Relaxed surfaces of ZnLi2Mo2O8 (P1)

Miller indices refer to the conventional cell with roughly a = 9.0 Å, b = 9.0 Å, c = 9.0 Å, alpha = 108.0°, beta = 108.0°, gamma = 108.0°. A slab's termination, or an adsorbate's site, needn't be the most stable one. Unless it was free, the lattice is the bulk crystal's, which may come from another functional.

A (101) slab (12 Li, 12 Mo, 48 O and 6 Zn atoms), relaxed in r2SCAN+U with the first 31 atoms held:
78
Lattice="8.9119 0 0 0.1916 14.6569 0 0 0 23.8638" pbc="T T F"
Li 5.696 1.263 10.193
Li 1.041 5.719 10.262
O 4.663 7.425 10.3
Mo 4.903 9.132 10.466
O 4.701 12.607 10.469
Mo 0.187 13.242 10.628
O 4.277 2.587 10.737
O 7.711 12.267 10.994
O 3.394 9.847 11.062
Li 2.984 11.703 11.312
O 6.752 4.698 11.485
Li 1.962 8.69 11.658
O 6.175 9.416 11.678
O 6.4 0.272 11.794
Li 6.147 12.954 11.813
O 0.694 14.062 12.07
O 0.839 5.276 12.234
O 0.871 10.053 12.464
Zn 4.19 3.197 12.605
O 8.287 2.362 12.653
O 3.704 5.065 12.695
Zn 8.159 4.288 12.804
Mo 6.962 1.284 13.137
O 2.382 7.52 13.235
Mo 2.211 5.768 13.305
O 2.967 12.173 13.282
O 2.558 2.559 13.414
O 5.633 2.372 13.539
Zn 6.178 8.951 13.528
O 5.798 12.42 13.681
Li 1.44 13.419 13.695
O 0.611 7.376 7.388
O 3.576 12.628 7.832
O 3.613 2.837 7.931
O 2.318 9.549 8.089
O 6.529 12.501 8.189
Mo 0.914 8.515 8.597
Zn 2.454 11.318 8.557
Zn 7.053 10.809 8.745
O 4.912 0.224 8.842
O 8.454 9.657 8.811
Mo 4.977 13.163 8.816
O 5.621 4.981 8.851
O 5.37 9.923 8.931
O 8.458 5.036 9.276
Li 4.122 5.986 9.306
O 8.662 14.437 9.383
Zn 8.709 1.638 9.534
Mo 3.034 3.112 9.49
O 7.071 2.508 9.568
O 1.515 2.194 9.747
O 2.683 4.839 9.697
Mo 6.95 4.34 9.756
O 1.553 12.191 10.019
O 1.299 7.662 10.11
O 5.875 7.136 13.995
Mo 0.367 10.415 14.094
O 4.55 9.845 14.233
Mo 4.316 11.658 14.319
O 9.017 12.178 14.325
O 7.736 9.583 14.424
O 7.39 0.273 14.531
Li 3.023 8.804 14.545
Li 7.373 12.988 14.479
O 7.749 4.885 14.56
O 1.668 0.207 15.006
Mo 2.051 1.931 15.003
O 1.96 5.193 14.969
Mo 6.431 5.99 15.239
O 1.612 9.821 15.17
O 0.474 2.57 15.557
Li 0.276 4.446 15.631
Li 8.75 0.71 15.708
O 5.05 5.073 15.796
O 4.074 12.172 15.918
Li 3.479 4.306 16.108
O 3.233 2.425 16.181
O 7.139 6.784 16.567

A (101) slab (12 Li, 12 Mo, 48 O and 6 Zn atoms), relaxed in r2SCAN+U with the first 31 atoms held:
78
Lattice="8.9119 0 0 0.1916 14.6569 0 0 0 23.8638" pbc="T T F"
Li 5.696 1.263 8.897
Li 1.041 5.719 8.967
O 4.663 7.425 9.004
Mo 4.903 9.132 9.171
O 4.701 12.607 9.173
Mo 0.187 13.242 9.332
O 4.277 2.587 9.441
O 7.711 12.267 9.698
O 3.394 9.847 9.766
Li 2.984 11.703 10.016
O 6.752 4.698 10.189
Li 1.962 8.69 10.363
O 6.175 9.416 10.382
O 6.4 0.272 10.498
Li 6.147 12.954 10.518
O 0.694 14.062 10.775
O 0.839 5.276 10.938
O 0.871 10.053 11.168
Zn 4.19 3.197 11.309
O 8.287 2.362 11.358
O 3.704 5.065 11.4
Zn 8.159 4.288 11.509
Mo 6.962 1.284 11.841
O 2.382 7.52 11.939
Mo 2.211 5.768 12.01
O 2.967 12.173 11.987
O 2.558 2.559 12.119
O 5.633 2.372 12.244
Zn 6.178 8.951 12.233
O 5.798 12.42 12.386
Li 1.44 13.419 12.4
O 0.285 7.543 6.205
O 3.578 12.636 6.512
O 3.628 2.851 6.63
O 2.228 9.564 6.803
O 6.538 12.539 6.97
Zn 2.455 11.332 7.213
Mo 0.814 8.595 7.417
Mo 4.964 13.183 7.521
O 4.876 0.246 7.557
O 5.621 4.98 7.556
O 5.425 9.971 7.687
O 8.476 9.797 7.854
Zn 7.081 10.99 7.93
O 8.462 5.019 7.982
Li 4.12 6.008 7.968
O 8.669 14.443 8.1
Zn 8.713 1.656 8.243
Mo 3.043 3.118 8.188
O 7.068 2.501 8.277
O 1.522 2.197 8.435
O 2.691 4.844 8.394
Mo 6.949 4.337 8.461
O 1.546 12.207 8.714
O 1.3 7.645 8.845
O 5.862 7.152 12.755
Mo 0.37 10.415 12.798
O 4.549 9.847 12.941
Mo 4.316 11.658 13.024
O 9.012 12.18 13.023
O 7.741 9.579 13.126
O 7.391 0.271 13.234
Li 7.365 12.986 13.203
O 7.742 4.889 13.259
Li 3.029 8.795 13.261
O 1.661 0.217 13.715
Mo 2.043 1.944 13.71
O 1.963 5.195 13.676
O 1.619 9.826 13.872
Mo 6.443 5.991 13.974
O 0.465 2.586 14.253
Li 0.269 4.465 14.344
Li 8.76 0.709 14.405
O 5.075 5.072 14.558
O 4.075 12.173 14.624
Li 3.478 4.325 14.808
O 3.221 2.442 14.889
O 7.192 6.764 15.292

A (101) slab (12 Li, 12 Mo, 48 O and 6 Zn atoms), relaxed in r2SCAN+U with the first 24 atoms held:
78
Lattice="8.9119 0 0 0.1916 14.6569 0 0 0 23.8638" pbc="T T F"
O 0.285 7.543 6.138
O 3.578 12.636 6.445
O 3.628 2.851 6.563
O 2.228 9.564 6.737
O 6.538 12.539 6.903
Zn 2.455 11.332 7.147
Mo 0.814 8.595 7.351
O 4.876 0.246 7.491
O 5.621 4.98 7.489
Mo 4.964 13.183 7.454
O 5.425 9.971 7.62
O 8.476 9.797 7.788
O 8.462 5.019 7.915
Li 4.12 6.008 7.901
Zn 7.081 10.99 7.864
O 8.669 14.443 8.034
Mo 3.043 3.118 8.121
Zn 8.713 1.656 8.176
O 7.068 2.501 8.21
O 2.691 4.844 8.328
O 1.522 2.197 8.369
Mo 6.949 4.337 8.394
O 1.546 12.207 8.647
O 1.3 7.645 8.779
Li 5.648 1.346 8.761
Li 1.082 5.751 8.833
O 4.472 7.515 8.831
Mo 4.798 9.191 9.101
O 4.672 12.626 9.117
Mo 9.073 13.192 9.234
O 4.328 2.63 9.34
O 7.632 12.169 9.467
O 3.281 9.966 9.607
Li 2.985 11.811 10.049
O 6.74 4.685 10.132
Li 1.847 8.788 10.322
O 6.418 0.31 10.352
O 6.004 9.372 10.393
Li 6.084 12.994 10.396
O 0.604 13.938 10.728
O 0.953 5.273 10.905
O 0.829 10.191 11.142
O 8.275 2.384 11.173
Zn 4.195 3.202 11.169
Zn 8.185 4.354 11.369
O 3.829 5.095 11.367
Mo 6.954 1.317 11.698
O 2.463 7.536 11.904
O 3.038 12.365 11.897
O 2.528 2.562 11.956
Mo 2.322 5.785 11.955
O 5.618 2.371 12.16
O 5.911 12.512 12.223
Zn 6.12 9.103 12.302
Li 1.54 13.458 12.453
Mo 0.368 10.489 12.803
O 5.842 7.3 12.864
Mo 4.4 11.86 12.93
O 4.52 10.042 12.96
O 7.425 0.329 13.097
O 7.776 4.996 13.111
O 7.705 9.723 13.13
O 0.194 12.247 13.103
Li 7.464 13.08 13.073
Li 3.065 8.865 13.218
Mo 2.045 2.021 13.587
O 2.058 5.215 13.621
O 1.656 0.299 13.652
O 1.604 9.81 13.833
Mo 6.507 6.047 13.945
O 0.473 2.683 14.126
Li 0.303 4.568 14.228
Li 8.738 0.829 14.303
O 5.177 5.089 14.547
O 4.207 12.478 14.498
O 3.25 2.511 14.738
Li 3.553 4.37 14.737
O 7.341 6.719 15.27

A (101) slab (12 Li, 12 Mo, 48 O and 6 Zn atoms), relaxed in r2SCAN+U with the first 23 atoms held:
78
Lattice="8.9119 0 0 0.1916 14.6569 0 0 0 23.8638" pbc="T T F"
O 7.192 6.764 6.138
O 3.221 2.442 6.542
Li 3.478 4.325 6.622
O 4.075 12.173 6.806
O 5.075 5.072 6.873
Li 8.76 0.709 7.025
Li 0.269 4.465 7.086
O 0.465 2.586 7.177
Mo 6.443 5.991 7.457
O 1.619 9.826 7.558
O 1.661 0.217 7.715
Mo 2.043 1.944 7.72
O 1.963 5.195 7.755
O 7.391 0.271 8.196
O 7.742 4.889 8.172
Li 3.029 8.795 8.169
Li 7.365 12.986 8.227
O 7.741 9.579 8.304
Mo 4.316 11.658 8.406
O 9.012 12.18 8.408
O 4.549 9.847 8.49
Mo 0.37 10.415 8.632
O 5.862 7.152 8.675
Li 1.521 13.368 8.908
O 5.801 12.413 9.074
O 5.554 2.273 9.213
Zn 6.166 8.969 9.155
O 2.537 2.531 9.328
Mo 2.226 5.737 9.423
O 2.948 12.168 9.422
O 2.372 7.488 9.482
Mo 6.919 1.234 9.618
Zn 8.108 4.282 9.946
O 3.728 5.052 10.019
O 8.243 2.304 10.124
Zn 4.173 3.176 10.221
O 0.821 10.118 10.29
O 0.849 5.22 10.463
O 0.666 13.768 10.646
Li 6.093 12.895 10.933
O 6.433 0.22 10.982
O 6.588 4.501 11.128
Li 1.796 8.7 11.052
O 6.072 9.163 11.07
Li 2.998 11.684 11.279
O 3.303 9.81 11.629
O 7.64 12.074 11.978
O 4.267 2.684 12.081
Mo 0.244 13.017 12.137
O 4.618 12.619 12.173
Mo 4.786 9.106 12.291
Li 0.98 5.763 12.516
O 1.046 7.699 12.536
Li 5.55 1.316 12.581
O 1.598 11.98 12.695
O 4.459 7.479 12.78
O 1.436 2.294 12.883
Mo 6.836 4.217 12.879
Zn 8.695 1.523 13.083
O 7.054 2.402 13.142
O 2.608 4.908 13.136
Mo 2.945 3.174 13.28
O 8.323 4.985 13.286
O 8.889 14.313 13.321
Zn 7.027 11.006 13.618
Li 4.054 5.986 13.743
O 5.284 10.121 13.677
O 4.667 0.26 13.829
O 5.53 4.847 13.825
Mo 4.839 13.19 13.846
O 8.328 9.726 13.967
Mo 0.719 8.504 14.092
Zn 2.567 11.118 14.19
O 6.404 12.623 14.469
O 2.221 9.383 14.624
O 3.415 2.841 14.864
O 3.482 12.581 14.856
O 0.35 7.313 15.234

A (101) slab with H2O added as an adsorbate (2 H, 12 Li, 12 Mo, 49 O and 6 Zn atoms), relaxed in r2SCAN+U with the first 24 atoms held:
81
Lattice="8.9119 0 0 0.1916 14.6569 0 0 0 23.8638" pbc="T T F"
O 0.285 7.543 6.138
O 3.578 12.636 6.445
O 3.628 2.851 6.563
O 2.228 9.564 6.737
O 6.538 12.539 6.903
Zn 2.455 11.332 7.147
Mo 0.814 8.595 7.351
O 4.876 0.246 7.491
O 5.621 4.98 7.489
Mo 4.964 13.183 7.454
O 5.425 9.971 7.62
O 8.476 9.797 7.788
O 8.462 5.019 7.915
Li 4.12 6.008 7.901
Zn 7.081 10.99 7.864
O 8.669 14.443 8.034
Mo 3.043 3.118 8.121
Zn 8.713 1.656 8.176
O 7.068 2.501 8.21
O 2.691 4.844 8.328
O 1.522 2.197 8.369
Mo 6.949 4.337 8.394
O 1.546 12.207 8.647
O 1.3 7.645 8.779
Li 5.651 1.348 8.759
Li 1.092 5.752 8.84
O 4.403 7.53 8.796
Mo 4.774 9.19 9.091
O 4.684 12.625 9.119
Mo 9.069 13.194 9.234
O 4.33 2.633 9.34
O 7.645 12.148 9.473
O 3.271 9.989 9.634
Li 3.041 11.868 10.022
O 6.764 4.67 10.134
O 6.484 0.282 10.286
O 6.019 9.289 10.343
Li 1.86 8.763 10.385
Li 6.08 13.041 10.396
O 0.589 13.904 10.749
O 1.033 5.285 10.884
O 8.33 2.343 11.109
Zn 4.284 3.218 11.176
Zn 8.302 4.302 11.273
O 3.942 5.114 11.397
Mo 7.026 1.262 11.655
O 1.197 9.926 11.832
O 3.034 12.513 11.821
Mo 2.409 5.791 11.944
O 2.578 7.532 11.869
O 2.557 2.733 11.975
O 5.675 2.293 12.137
Zn 6.248 9.318 12.273
O 5.83 12.799 12.264
Li 1.626 13.618 12.489
O 7.572 10.643 12.64
O 4.573 10.193 12.757
Li 2.921 9.231 12.877
Mo 4.362 11.998 12.886
O 7.561 0.277 13.028
O 7.745 4.896 12.982
Li 7.58 12.907 12.978
O 6.542 7.616 13.052
Mo 0.358 10.615 13.217
O 0.494 12.37 13.439
Mo 2.108 2.212 13.626
O 2.111 5.285 13.619
O 1.775 0.475 13.67
Mo 6.823 6.114 13.96
O 0.517 2.815 14.163
O 2.096 10.228 14.24
Li 8.829 0.897 14.256
Li 0.271 4.759 14.362
O 5.3 5.471 14.532
O 4.072 12.472 14.499
O 8.577 9.493 14.629
O 3.332 2.737 14.748
Li 3.713 4.592 14.701
H 2.408 10.827 14.925
H 0.377 9.167 15.194
O 7.958 6.263 15.261

A (101) slab with H2O added as an adsorbate (2 H, 12 Li, 12 Mo, 49 O and 6 Zn atoms), relaxed in r2SCAN+U with the first 24 atoms held:
81
Lattice="8.9119 0 0 0.1916 14.6569 0 0 0 23.8638" pbc="T T F"
O 0.285 7.543 6.138
O 3.578 12.636 6.445
O 3.628 2.851 6.563
O 2.228 9.564 6.737
O 6.538 12.539 6.903
Zn 2.455 11.332 7.147
Mo 0.814 8.595 7.351
O 4.876 0.246 7.491
O 5.621 4.98 7.489
Mo 4.964 13.183 7.454
O 5.425 9.971 7.62
O 8.476 9.797 7.788
O 8.462 5.019 7.915
Li 4.12 6.008 7.901
Zn 7.081 10.99 7.864
O 8.669 14.443 8.034
Mo 3.043 3.118 8.121
Zn 8.713 1.656 8.176
O 7.068 2.501 8.21
O 2.691 4.844 8.328
O 1.522 2.197 8.369
Mo 6.949 4.337 8.394
O 1.546 12.207 8.647
O 1.3 7.645 8.779
Li 5.64 1.359 8.767
Li 1.074 5.741 8.839
O 4.469 7.526 8.827
Mo 4.803 9.196 9.108
O 4.657 12.623 9.114
Mo 9.074 13.194 9.226
O 4.301 2.62 9.364
O 7.639 12.162 9.463
O 3.289 9.977 9.618
O 6.753 4.684 10.128
Li 2.981 11.824 10.053
O 6.425 0.295 10.302
Li 1.855 8.794 10.316
Li 6.096 13.038 10.317
O 6.006 9.36 10.413
O 0.625 13.938 10.714
O 0.944 5.254 10.916
O 8.287 2.354 11.128
O 0.87 10.283 11.147
Zn 4.131 3.084 11.239
Zn 8.182 4.296 11.392
O 3.794 5.005 11.421
Mo 6.98 1.27 11.675
O 2.489 7.551 11.824
Mo 2.314 5.797 11.944
O 3.034 12.391 11.943
O 2.52 2.403 12.053
O 5.903 12.43 12.078
O 5.631 2.298 12.171
Zn 6.133 9.126 12.32
Li 1.59 13.574 12.375
Mo 0.412 10.569 12.805
Mo 4.435 11.884 12.911
O 7.459 0.208 12.994
O 7.703 5.146 13.03
O 5.712 7.402 12.998
O 4.513 10.078 12.994
Li 7.382 12.96 13.039
O 7.71 9.866 13.108
Li 3.081 8.832 13.176
O 0.272 12.336 13.17
Mo 1.802 1.998 13.644
O 2.013 5.336 13.628
O 1.448 0.251 13.773
O 1.611 9.816 13.823
O 0.315 2.897 13.886
Mo 6.404 6.049 13.95
Li 0.225 4.732 14.197
Li 8.915 14.126 14.302
O 5.098 5.009 14.459
O 4.445 12.582 14.482
Li 3.442 4.326 14.702
O 2.908 2.544 14.876
O 7.165 13.019 15.066
H 6.199 13.155 15.117
O 7.232 6.614 15.334
H 7.309 12.172 15.501

A (101) slab with H2O added as an adsorbate (2 H, 12 Li, 12 Mo, 49 O and 6 Zn atoms), relaxed in r2SCAN+U with the first 24 atoms held:
81
Lattice="8.9119 0 0 0.1916 14.6569 0 0 0 23.8638" pbc="T T F"
O 0.285 7.543 6.138
O 3.578 12.636 6.445
O 3.628 2.851 6.563
O 2.228 9.564 6.737
O 6.538 12.539 6.903
Zn 2.455 11.332 7.147
Mo 0.814 8.595 7.351
O 4.876 0.246 7.491
O 5.621 4.98 7.489
Mo 4.964 13.183 7.454
O 5.425 9.971 7.62
O 8.476 9.797 7.788
O 8.462 5.019 7.915
Li 4.12 6.008 7.901
Zn 7.081 10.99 7.864
O 8.669 14.443 8.034
Mo 3.043 3.118 8.121
Zn 8.713 1.656 8.176
O 7.068 2.501 8.21
O 2.691 4.844 8.328
O 1.522 2.197 8.369
Mo 6.949 4.337 8.394
O 1.546 12.207 8.647
O 1.3 7.645 8.779
Li 5.645 1.344 8.76
Li 1.085 5.757 8.82
O 4.439 7.522 8.812
Mo 4.796 9.187 9.1
O 4.678 12.627 9.119
Mo 9.071 13.19 9.234
O 4.315 2.623 9.351
O 7.632 12.163 9.466
O 3.291 9.98 9.608
O 6.747 4.708 10.126
Li 2.992 11.826 10.058
O 6.435 0.296 10.337
Li 1.856 8.797 10.304
O 5.995 9.315 10.408
Li 6.097 12.996 10.41
O 0.601 13.934 10.727
O 0.972 5.311 10.891
O 8.277 2.415 11.132
O 0.835 10.195 11.112
Zn 4.116 3.183 11.179
Zn 8.221 4.369 11.33
O 3.851 5.106 11.382
Mo 6.954 1.345 11.659
Mo 2.344 5.822 11.937
O 2.506 7.568 11.853
O 3.061 12.38 11.907
O 2.429 2.691 12.005
O 5.606 2.395 12.105
Zn 6.105 9.075 12.321
O 5.939 12.565 12.26
Li 1.531 13.459 12.471
Mo 0.367 10.467 12.774
Mo 4.425 11.895 12.945
O 5.746 7.302 13.016
O 4.551 10.074 12.968
O 7.424 0.445 13.108
O 7.795 5.065 13.062
O 7.733 9.634 13.099
O 0.169 12.218 13.076
Li 7.505 13.175 13.129
Li 3.096 8.893 13.192
O 1.822 0.317 13.543
Mo 1.965 2.039 13.611
O 2.073 5.316 13.625
O 1.619 9.809 13.799
Mo 6.515 6.012 13.971
O 0.407 2.747 14.183
Li 0.334 4.657 14.22
O 4.219 12.501 14.516
Li 7.805 1.667 14.588
O 5.28 4.897 14.576
O 3.219 2.539 14.734
Li 3.521 4.412 14.656
H 5.941 3.291 15.086
H 5.328 1.911 15.167
O 6.18 2.358 15.262
O 7.371 6.632 15.305

A (101) slab with H2O added as an adsorbate (2 H, 12 Li, 12 Mo, 49 O and 6 Zn atoms), relaxed in r2SCAN+U with the first 23 atoms held:
81
Lattice="8.9119 0 0 0.1916 14.6569 0 0 0 23.8638" pbc="T T F"
O 7.192 6.764 6.138
O 3.221 2.442 6.542
Li 3.478 4.325 6.622
O 4.075 12.173 6.806
O 5.075 5.072 6.873
Li 8.76 0.709 7.025
Li 0.269 4.465 7.086
O 0.465 2.586 7.177
Mo 6.443 5.991 7.457
O 1.619 9.826 7.558
O 1.661 0.217 7.715
Mo 2.043 1.944 7.72
O 1.963 5.195 7.755
O 7.391 0.271 8.196
O 7.742 4.889 8.172
Li 3.029 8.795 8.169
Li 7.365 12.986 8.227
O 7.741 9.579 8.304
Mo 4.316 11.658 8.406
O 9.012 12.18 8.408
O 4.549 9.847 8.49
Mo 0.37 10.415 8.632
O 5.862 7.152 8.675
Li 1.521 13.403 8.926
O 5.788 12.421 9.101
Zn 6.156 8.961 9.162
O 5.536 2.262 9.303
O 2.512 2.525 9.336
Mo 2.264 5.702 9.427
O 2.91 12.125 9.394
O 2.424 7.456 9.466
Mo 6.96 1.263 9.622
Zn 8.136 4.315 9.946
O 8.283 2.364 10.019
O 3.745 4.982 10.041
Zn 4.109 3.079 10.328
O 0.863 10.114 10.298
O 0.887 5.234 10.479
O 0.679 13.84 10.649
O 6.563 0.256 11.009
Li 1.781 8.556 10.993
Li 2.364 11.186 10.965
Li 6.197 12.992 10.973
O 6.662 4.636 11.14
O 6.131 9.113 11.088
O 3.328 9.648 11.431
O 7.748 12.104 12.024
O 4.116 2.506 12.172
Mo 0.325 13.106 12.167
Mo 4.798 9.151 12.259
O 5.014 13.172 12.445
Li 1.061 5.768 12.587
O 1.164 7.698 12.571
O 1.726 12.063 12.624
Li 5.618 1.31 12.657
Mo 6.927 4.295 12.876
O 7.115 2.49 13.046
O 4.551 7.602 12.985
O 2.666 4.879 13.201
O 1.386 2.305 13.43
O 8.405 5.046 13.366
O 8.969 14.342 13.386
Mo 2.956 3.148 13.472
O 5.171 10.417 13.486
Zn 7.087 10.984 13.579
Li 4.116 5.987 13.734
Zn 8.624 1.553 13.819
O 5.591 4.866 13.825
O 8.256 9.579 13.925
Mo 0.841 8.603 14.076
Zn 2.861 11.388 14.114
Mo 5.23 13.389 14.158
O 5.384 0.439 14.413
O 2.247 9.685 14.439
O 6.646 12.477 14.723
O 3.638 2.924 15.001
O 3.711 12.814 14.95
H 6.757 1.009 15.304
O 0.689 7.478 15.332
O 7.658 1.307 15.596
H 7.516 2.081 16.15

A (101) slab with NH3 added as an adsorbate (3 H, 12 Li, 12 Mo, 1 N, 48 O and 6 Zn atoms), relaxed in r2SCAN+U with the first 23 atoms held:
82
Lattice="8.9119 0 0 0.1916 14.6569 0 0 0 23.8638" pbc="T T F"
O 7.192 6.764 6.138
O 3.221 2.442 6.542
Li 3.478 4.325 6.622
O 4.075 12.173 6.806
O 5.075 5.072 6.873
Li 8.76 0.709 7.025
Li 0.269 4.465 7.086
O 0.465 2.586 7.177
Mo 6.443 5.991 7.457
O 1.619 9.826 7.558
O 1.661 0.217 7.715
Mo 2.043 1.944 7.72
O 1.963 5.195 7.755
O 7.391 0.271 8.196
O 7.742 4.889 8.172
Li 3.029 8.795 8.169
Li 7.365 12.986 8.227
O 7.741 9.579 8.304
Mo 4.316 11.658 8.406
O 9.012 12.18 8.408
O 4.549 9.847 8.49
Mo 0.37 10.415 8.632
O 5.862 7.152 8.675
Li 1.502 13.395 8.921
Zn 6.161 8.967 9.124
O 5.802 12.41 9.065
O 5.552 2.269 9.2
O 2.534 2.531 9.328
Mo 2.227 5.738 9.427
O 2.946 12.177 9.42
O 2.402 7.489 9.505
Mo 6.922 1.234 9.619
Zn 8.107 4.273 9.948
O 3.714 5.03 10.037
O 8.239 2.319 10.069
Zn 4.18 3.15 10.215
O 0.853 10.088 10.279
O 0.833 5.248 10.457
O 0.592 13.942 10.603
Li 6.13 12.911 10.914
O 6.414 0.231 10.989
O 5.954 9.367 11.002
Li 1.806 8.714 11.148
O 6.603 4.46 11.16
Li 3.023 11.765 11.259
O 3.243 9.959 12.036
O 7.66 12.166 11.979
O 4.218 2.624 12.081
O 4.688 12.542 12.142
Mo 0.229 13.175 12.104
Mo 4.838 9.156 12.351
Li 0.927 5.745 12.506
Li 5.546 1.264 12.617
O 4.543 7.48 12.638
O 1.098 7.659 12.63
O 1.61 12.138 12.576
O 1.318 2.356 12.686
Mo 6.827 4.179 12.916
O 2.576 4.888 13.056
O 7.027 2.392 13.234
Mo 2.829 3.137 13.182
O 8.311 4.947 13.368
O 8.893 14.386 13.365
Li 4.059 5.954 13.523
Zn 7.145 11.085 13.623
Zn 8.741 1.618 13.684
O 4.555 0.184 13.833
O 5.492 4.814 13.832
O 5.546 9.941 13.764
Zn 2.546 10.947 13.831
Mo 4.814 13.109 13.826
O 8.5 9.844 13.88
Mo 0.742 8.504 14.166
O 6.385 12.609 14.507
O 2.243 9.331 14.739
O 3.468 12.364 14.732
O 3.089 2.734 14.823
O 0.211 7.387 15.327
N 0.345 1.968 15.609
H 1.354 2.157 15.628
H 8.794 2.78 16.003
H 0.161 1.185 16.226

A (101) slab with NH3 added as an adsorbate (3 H, 12 Li, 12 Mo, 1 N, 48 O and 6 Zn atoms), relaxed in r2SCAN+U with the first 24 atoms held:
82
Lattice="8.9119 0 0 0.1916 14.6569 0 0 0 23.8638" pbc="T T F"
O 0.285 7.543 6.138
O 3.578 12.636 6.445
O 3.628 2.851 6.563
O 2.228 9.564 6.737
O 6.538 12.539 6.903
Zn 2.455 11.332 7.147
Mo 0.814 8.595 7.351
O 4.876 0.246 7.491
O 5.621 4.98 7.489
Mo 4.964 13.183 7.454
O 5.425 9.971 7.62
O 8.476 9.797 7.788
O 8.462 5.019 7.915
Li 4.12 6.008 7.901
Zn 7.081 10.99 7.864
O 8.669 14.443 8.034
Mo 3.043 3.118 8.121
Zn 8.713 1.656 8.176
O 7.068 2.501 8.21
O 2.691 4.844 8.328
O 1.522 2.197 8.369
Mo 6.949 4.337 8.394
O 1.546 12.207 8.647
O 1.3 7.645 8.779
Li 5.642 1.349 8.755
Li 1.084 5.755 8.819
O 4.456 7.518 8.82
Mo 4.802 9.187 9.102
O 4.676 12.627 9.118
Mo 9.072 13.191 9.234
O 4.317 2.626 9.351
O 7.632 12.164 9.465
O 3.293 9.973 9.609
O 6.74 4.706 10.126
Li 2.988 11.816 10.065
O 6.424 0.305 10.331
Li 1.86 8.794 10.304
O 6.003 9.332 10.407
Li 6.094 13 10.403
O 0.6 13.932 10.73
O 0.967 5.307 10.886
O 8.282 2.414 11.106
O 0.847 10.202 11.113
Zn 4.146 3.187 11.183
Zn 8.211 4.371 11.333
O 3.845 5.102 11.372
Mo 6.965 1.346 11.65
Mo 2.34 5.82 11.929
O 2.502 7.567 11.851
O 3.07 12.377 11.915
O 2.47 2.649 12.002
O 5.63 2.4 12.13
O 5.95 12.562 12.249
Zn 6.127 9.084 12.317
Li 1.54 13.459 12.471
Mo 0.387 10.465 12.78
Mo 4.44 11.897 12.947
O 5.752 7.308 12.98
O 4.569 10.077 12.974
O 7.448 0.428 13.082
O 7.783 5.059 13.063
O 7.753 9.633 13.107
O 0.188 12.215 13.088
Li 7.522 13.165 13.101
Li 3.117 8.886 13.181
O 1.814 0.296 13.571
Mo 1.968 2.021 13.605
O 2.063 5.302 13.61
O 1.644 9.805 13.799
Mo 6.493 6.016 13.959
O 0.401 2.737 14.139
Li 0.322 4.634 14.19
O 5.235 4.934 14.544
O 4.247 12.509 14.519
Li 7.89 1.578 14.575
Li 3.511 4.391 14.642
O 3.179 2.537 14.761
H 5.426 1.607 15.338
H 5.978 3.107 15.296
O 7.329 6.634 15.309
N 6.244 2.162 15.577
H 6.27 2.177 16.591

A (101) slab with NH3 added as an adsorbate (3 H, 12 Li, 12 Mo, 1 N, 48 O and 6 Zn atoms), relaxed in r2SCAN+U with the first 23 atoms held:
82
Lattice="8.9119 0 0 0.1916 14.6569 0 0 0 23.8638" pbc="T T F"
O 7.192 6.764 6.138
O 3.221 2.442 6.542
Li 3.478 4.325 6.622
O 4.075 12.173 6.806
O 5.075 5.072 6.873
Li 8.76 0.709 7.025
Li 0.269 4.465 7.086
O 0.465 2.586 7.177
Mo 6.443 5.991 7.457
O 1.619 9.826 7.558
O 1.661 0.217 7.715
Mo 2.043 1.944 7.72
O 1.963 5.195 7.755
O 7.391 0.271 8.196
O 7.742 4.889 8.172
Li 3.029 8.795 8.169
Li 7.365 12.986 8.227
O 7.741 9.579 8.304
Mo 4.316 11.658 8.406
O 9.012 12.18 8.408
O 4.549 9.847 8.49
Mo 0.37 10.415 8.632
O 5.862 7.152 8.675
Li 1.503 13.394 8.922
Zn 6.161 8.967 9.124
O 5.804 12.407 9.067
O 5.55 2.262 9.213
O 2.533 2.531 9.328
Mo 2.227 5.736 9.428
O 2.946 12.177 9.421
O 2.402 7.487 9.508
Mo 6.924 1.229 9.623
Zn 8.105 4.271 9.949
O 3.712 5.026 10.039
O 8.241 2.317 10.068
Zn 4.175 3.145 10.224
O 0.851 10.09 10.28
O 0.833 5.247 10.457
O 0.599 13.921 10.608
Li 6.136 12.899 10.918
O 6.424 0.222 10.992
O 5.962 9.317 11.01
Li 1.802 8.712 11.143
O 6.605 4.457 11.164
Li 3.034 11.76 11.261
O 3.252 9.951 12.014
O 7.668 12.137 11.984
O 4.215 2.614 12.088
O 4.694 12.545 12.144
Mo 0.234 13.152 12.108
Mo 4.835 9.139 12.354
Li 0.929 5.748 12.515
Li 5.551 1.26 12.619
O 1.087 7.67 12.627
O 1.616 12.118 12.583
O 1.316 2.346 12.689
O 4.523 7.471 12.674
Mo 6.832 4.171 12.918
O 2.576 4.878 13.064
O 7.036 2.383 13.23
Mo 2.826 3.127 13.19
O 8.313 4.943 13.369
O 8.896 14.366 13.364
Li 4.06 5.937 13.551
Zn 7.155 11.061 13.629
Zn 8.744 1.602 13.68
O 4.578 0.18 13.844
O 5.497 4.799 13.839
O 5.545 9.943 13.757
Zn 2.567 10.946 13.841
Mo 4.83 13.105 13.83
O 8.492 9.819 13.967
Mo 0.764 8.491 14.183
O 6.398 12.598 14.508
O 2.275 9.321 14.727
O 3.481 12.365 14.738
O 3.086 2.723 14.831
O 0.285 7.347 15.34
N 0.356 1.891 15.621
H 1.359 2.098 15.645
H 8.788 2.671 16.058
H 0.186 1.07 16.191
